Relaxed point defects in Mg2SnO4 (Imma)

Each is one defect in a periodic cell, named by the atoms that it adds and removes. Nearby atoms may have rearranged, and its site needn't be the most stable one. Unless it was free, the lattice is the bulk crystal's, which may come from another functional.

One O vacancy (Mg24O47Sn12, charge +2), loosely relaxed in r2SCAN:
83
Lattice="6.0463 0 -8.5955 6.0463 0 8.5955 3.0231 -9.3248 4.2978" pbc="T T T"
Mg 6.038 -2.099 -5.088
Sn 9.063 -6.203 -4.288
O 7.642 -4.665 -4.308
O 4.421 -1.558 -4.229
O 7.667 -1.574 -4.228
Mg 6.011 -4.659 -3.087
O 9.064 -6.423 -2.256
O 9.088 -3.015 -2.259
O 3.001 -0.103 -2.272
O 9.087 -0.116 -2.274
Mg 7.403 -7.602 -2.169
Mg 4.513 -1.542 -2.119
Mg 7.57 -1.549 -2.118
O 5.983 -6.284 -2.019
O 6.04 -2.974 -2.044
O 6.046 -0.105 -2.032
Mg 9.063 -4.677 -1.156
O 7.478 -7.759 -0.079
O 10.666 -7.755 -0.086
Sn 6.062 -9.309 -0.008
Sn 12.075 -9.316 -0.007
Sn 6.029 -6.205 0.023
O 4.625 -4.654 0.047
O 7.447 -4.666 0.027
O 10.687 -4.651 0.024
Sn 6.041 -3.096 0.002
Sn 12.096 -3.099 0.01
O 1.37 -1.475 0.007
O 4.621 -1.546 -0.024
O 7.463 -1.547 -0.029
O 10.727 -1.476 0.002
Mg 9.07 -7.765 1.169
Mg 3.025 -1.554 1.194
Mg 9.066 -1.544 1.182
O 6.036 -6.111 2.046
O 12.103 -6.123 2.034
O 12.097 -3.279 2.027
O 6.045 -3.226 2.033
Mg 7.559 -4.659 2.143
Mg 10.559 -4.691 2.131
Mg 4.544 -4.657 2.153
O 3.022 -6.144 2.289
O 9.069 -6.106 2.266
O 3.009 -3.237 2.282
O 9.085 -3.215 2.254
Mg 6.076 -7.774 3.124
Mg 12.061 -7.785 3.117
Mg 6.05 -1.55 3.101
O 7.655 -4.658 4.25
O 10.5 -4.626 4.248
Sn 9.066 -9.318 4.297
O 7.653 -7.763 4.344
O 10.489 -7.765 4.343
Sn 9.075 -6.209 4.295
O 4.439 -4.689 4.288
Sn 3.052 -3.116 4.306
Sn 9.041 -3.114 4.285
O 4.425 -1.548 4.297
O 7.669 -1.536 4.294
O 4.404 -7.829 4.39
O 13.728 -7.83 4.388
Mg 6.079 -4.612 5.469
O 9.068 -9.202 6.331
O 9.076 -6.311 6.324
O 9.05 -2.988 6.322
Mg 7.586 -7.75 6.439
Mg 10.556 -7.759 6.446
Mg 4.691 -7.59 6.418
Mg 4.52 -1.581 6.387
Mg 7.575 -1.573 6.382
O 6.042 -0.118 6.383
O 12.19 -9.19 6.55
O 5.945 -9.189 6.553
O 6.108 -6.256 6.564
O 6.05 -2.951 6.577
Mg 9.077 -4.649 7.414
O 7.443 -7.765 8.522
O 10.69 -7.768 8.53
Sn 6.064 -6.195 8.605
O 7.472 -4.639 8.637
Mg 9.067 -7.731 9.67
Mg 7.574 -4.692 10.734
Sn 9.071 -9.295 12.641

One interstitial Sn atom (Mg24O48Sn13, charge +3, atomic moments summing to 0.7 μB), loosely relaxed in r2SCAN:
85
Lattice="6.0463 0 -8.5955 6.0463 0 8.5955 3.0231 -9.3248 4.2978" pbc="T T T"
Sn 6.02 -0.014 -8.489
Mg 6.04 -1.789 -5.581
O 7.646 -4.662 -4.373
Sn 9.051 -3.105 -4.299
Sn 9.034 -6.198 -4.23
O 4.533 -1.43 -4.223
O 7.55 -1.446 -4.25
Mg 6.099 -4.613 -3.11
O 9.056 -3.007 -2.277
O 9.121 -0.123 -2.296
Mg 7.516 -7.734 -2.188
O 9.022 -6.338 -2.218
O 9.032 -9.244 -2.067
Mg 4.559 -1.579 -2.088
Mg 7.634 -1.571 -2.116
Mg 10.578 -1.568 -2.144
O 6.037 -6.312 -2.043
O 6.082 -2.949 -2.007
Mg 9.064 -4.672 -1.148
O 10.71 -7.828 -0.115
Sn 6.021 -6.124 -0.055
Sn 12.032 -6.224 -0.027
O 10.655 -4.666 0.035
Sn 6.069 -3.074 0.029
O 1.388 -1.552 -0.001
O 4.696 -1.498 -0.019
O 7.513 -1.53 -0.04
O 10.698 -1.544 -0.036
Mg 9.19 -8.983 0.127
O 7.504 -7.794 0.055
O 4.629 -4.614 0.098
O 7.463 -4.639 0.093
Sn 6.154 -0.002 0.124
Mg 3.039 -1.532 1.148
Mg 9.107 -1.534 1.175
O 6.178 -9.218 2.049
O 6.146 -6.237 2.049
O 12.121 -6.147 2.005
O 12.093 -3.34 1.976
Mg 10.598 -4.699 2.136
O 6.056 -3.211 2.071
O 9.013 -9.316 2.212
Sn 7.71 -7.657 2.218
Mg 4.517 -4.58 2.189
Mg 7.592 -4.518 2.212
O 3.216 -6.234 2.301
O 2.989 -3.208 2.269
O 9.128 -3.164 2.31
O 8.999 -6.063 2.383
Mg 4.844 -7.765 2.554
Mg 12.072 -7.788 3.109
Mg 6.046 -1.556 3.174
Sn 9.01 -0.012 4.249
O 7.786 -7.737 4.302
O 4.417 -4.657 4.262
O 7.716 -4.607 4.325
O 10.555 -4.591 4.281
Sn 9.121 -3.063 4.34
O 4.436 -1.569 4.347
Sn 3.086 -0.002 4.25
O 4.361 -7.782 4.431
O 13.685 -7.791 4.356
O 10.524 -7.74 4.388
O 7.665 -1.538 4.401
Sn 9.184 -6.117 4.455
Mg 6.043 -4.648 5.452
O 9.095 -9.181 6.429
Mg 4.593 -7.735 6.414
Mg 7.527 -7.737 6.421
O 9.098 -6.308 6.442
O 9.104 -2.915 6.377
O 6.075 -9.218 6.524
Mg 10.571 -7.742 6.499
O 6.041 -6.298 6.538
O 6.042 -2.96 6.547
Mg 7.54 -1.582 6.494
O 12.077 -9.167 6.553
Mg 9.059 -4.608 7.474
O 7.418 -7.747 8.47
O 7.454 -4.692 8.622
Sn 6.049 -3.147 8.564
O 10.695 -7.73 8.705
Mg 8.871 -7.748 9.65
Mg 7.563 -4.705 10.711
O 9.283 -9.266 10.909

Mg in place of one O atom (Mg25O47Sn12, charge +3, atomic moments summing to 0.6 μB), loosely relaxed in r2SCAN:
84
Lattice="6.0463 0 -8.5955 6.0463 0 8.5955 3.0231 -9.3248 4.2978" pbc="T T T"
Mg 6.04 -2.873 -4.815
O 7.539 -4.543 -4.372
O 7.537 -1.554 -4.3
O 4.558 -1.534 -4.277
Mg 6.053 -0.197 -4.315
Mg 6.039 -4.76 -2.973
O 9.037 -6.364 -2.326
O 9.077 -2.991 -2.33
O 3.034 -0.102 -2.307
O 9.063 -0.121 -2.345
Mg 7.454 -7.669 -2.245
O 6.061 -0.043 -2.203
O 6.054 -2.966 -2.107
Mg 4.479 -1.557 -2.117
Mg 7.624 -1.57 -2.131
O 6.017 -6.376 -1.986
Mg 9.07 -4.655 -1.233
O 7.623 -7.898 -0.093
O 10.515 -7.912 -0.14
O 1.41 -1.555 -0.063
O 10.668 -1.561 -0.069
O 4.65 -1.514 -0.082
O 7.457 -1.514 -0.087
Sn 6.044 -6.207 0.017
O 7.461 -4.663 -0.015
O 10.662 -4.69 -0.041
O 4.653 -4.641 -0.007
Sn 6.053 -3.083 -0.034
Mg 3.005 -1.55 1.145
Mg 9.088 -1.533 1.152
Mg 9.091 -7.478 1.304
O 12.032 -6.161 1.945
O 6.09 -6.101 2.013
Mg 10.551 -4.639 2.048
O 12.093 -3.344 1.95
O 6.043 -3.204 1.993
Mg 4.536 -4.643 2.111
O 3.006 -6.087 2.222
Mg 7.543 -4.588 2.151
O 3.017 -3.218 2.238
O 9.071 -5.928 2.325
O 9.069 -3.165 2.264
Mg 6.053 -7.768 3.101
Mg 12.086 -7.792 3.06
Mg 6.051 -1.529 3.059
Sn 9.076 -9.288 4.23
Sn 2.988 -6.198 4.235
O 4.416 -4.676 4.234
O 10.61 -4.495 4.246
O 4.433 -7.727 4.292
O 7.694 -7.733 4.268
O 10.482 -7.734 4.272
O 13.66 -7.723 4.302
Sn 9.101 -6.152 4.319
O 7.669 -4.632 4.273
Sn 3.066 -3.101 4.25
Sn 9.025 -3.075 4.279
O 4.431 -1.54 4.266
O 7.655 -1.518 4.297
Mg 6.045 -4.623 5.442
O 9.075 -9.188 6.273
Mg 4.643 -7.627 6.314
O 9.114 -6.297 6.314
O 9.065 -2.962 6.294
Mg 7.585 -7.757 6.395
Mg 10.562 -7.787 6.434
Mg 4.55 -1.54 6.406
Mg 7.539 -1.528 6.425
O 5.988 -9.181 6.51
O 12.151 -9.193 6.548
O 6.079 -6.303 6.521
O 6.041 -2.967 6.52
O 6.035 -0.086 6.557
Mg 9.068 -4.627 7.4
Sn 6.081 -9.323 8.53
O 7.44 -7.762 8.503
Sn 6.053 -6.199 8.535
Sn 6.042 -3.103 8.546
Sn 12.062 -9.311 8.57
O 10.698 -7.758 8.558
O 7.456 -4.665 8.565
Mg 9.056 -7.768 9.74
Mg 7.583 -4.697 10.625
Sn 9.062 -9.318 12.881

Sn in place of one O atom (Mg24O47Sn13, charge -4), loosely relaxed in r2SCAN:
84
Lattice="6.0463 0 -8.5955 6.0463 0 8.5955 3.0231 -9.3248 4.2978" pbc="T T T"
Sn 6.058 -0.224 -5.91
Mg 6.102 -2.611 -5.034
Sn 8.736 -0.032 -4.453
O 7.591 -4.638 -4.403
Sn 3.335 -0.019 -4.387
O 4.613 -2.07 -3.981
O 7.553 -1.972 -3.963
Mg 6.024 -4.631 -3.074
O 9.036 -6.148 -2.382
O 9.013 -0.125 -2.291
Mg 7.437 -7.479 -2.244
O 9.168 -3.042 -2.177
Mg 4.487 -1.618 -2.071
Mg 7.606 -1.605 -2.054
O 3.054 -0.143 -2.142
O 5.933 -6.211 -2.008
O 6.049 -0.109 -2.036
O 6.049 -3.039 -1.899
Mg 9.061 -4.66 -1.101
O 1.482 -1.694 -0.157
O 10.621 -7.434 -0.078
O 10.627 -1.611 -0.139
O 7.528 -7.371 -0.041
O 10.707 -4.656 -0.014
O 4.642 -1.55 0.016
O 7.463 -1.53 0.012
Sn 5.955 -6.172 0.052
O 4.589 -4.602 0.096
O 7.442 -4.595 0.095
Sn 6.057 -3.076 0.09
Mg 9.07 -7.728 1.11
Mg 2.955 -1.518 1.156
Mg 9.138 -1.509 1.172
O 12.087 -3.512 1.914
O 12.132 -6.168 2.027
O 6.016 -6.035 2.087
Mg 10.556 -4.763 2.068
O 6.04 -3.194 2.105
O 3.035 -6.069 2.158
Mg 7.56 -4.659 2.154
Mg 4.527 -4.608 2.167
O 9.054 -6.099 2.254
O 3.011 -3.196 2.292
O 9.082 -3.228 2.259
Mg 6.072 -7.758 3.106
Mg 12.073 -7.815 3.09
Mg 6.029 -1.507 3.169
O 4.486 -7.559 4.246
Sn 2.978 -6.184 4.185
O 4.452 -4.651 4.223
O 7.655 -4.699 4.236
O 10.518 -4.72 4.221
Sn 3.074 -9.305 4.3
Sn 9.064 -9.304 4.288
O 10.469 -7.76 4.299
O 7.69 -7.73 4.301
O 13.651 -7.641 4.254
Sn 9.1 -6.217 4.282
Sn 9.013 -3.125 4.322
O 4.413 -1.553 4.316
O 7.6 -1.648 4.337
Sn 3.091 -3.122 4.372
Mg 6.06 -4.589 5.425
O 9.069 -9.196 6.323
O 6.056 -9.044 6.263
O 12.092 -9.044 6.262
Mg 4.643 -7.44 6.312
O 9.084 -6.333 6.317
Mg 7.565 -7.759 6.434
O 8.982 -3.082 6.372
Mg 4.519 -1.483 6.4
Mg 7.575 -1.518 6.397
Mg 10.58 -7.776 6.469
O 6.156 -6.196 6.524
O 6.032 -2.959 6.489
O 6.047 -0.068 6.556
Mg 9.076 -4.689 7.428
O 7.442 -7.784 8.497
O 10.647 -7.7 8.541
Sn 6.029 -3.09 8.527
Sn 6.135 -6.198 8.592
O 7.502 -4.665 8.595
Mg 9.045 -7.786 9.695
Mg 7.601 -4.706 10.662
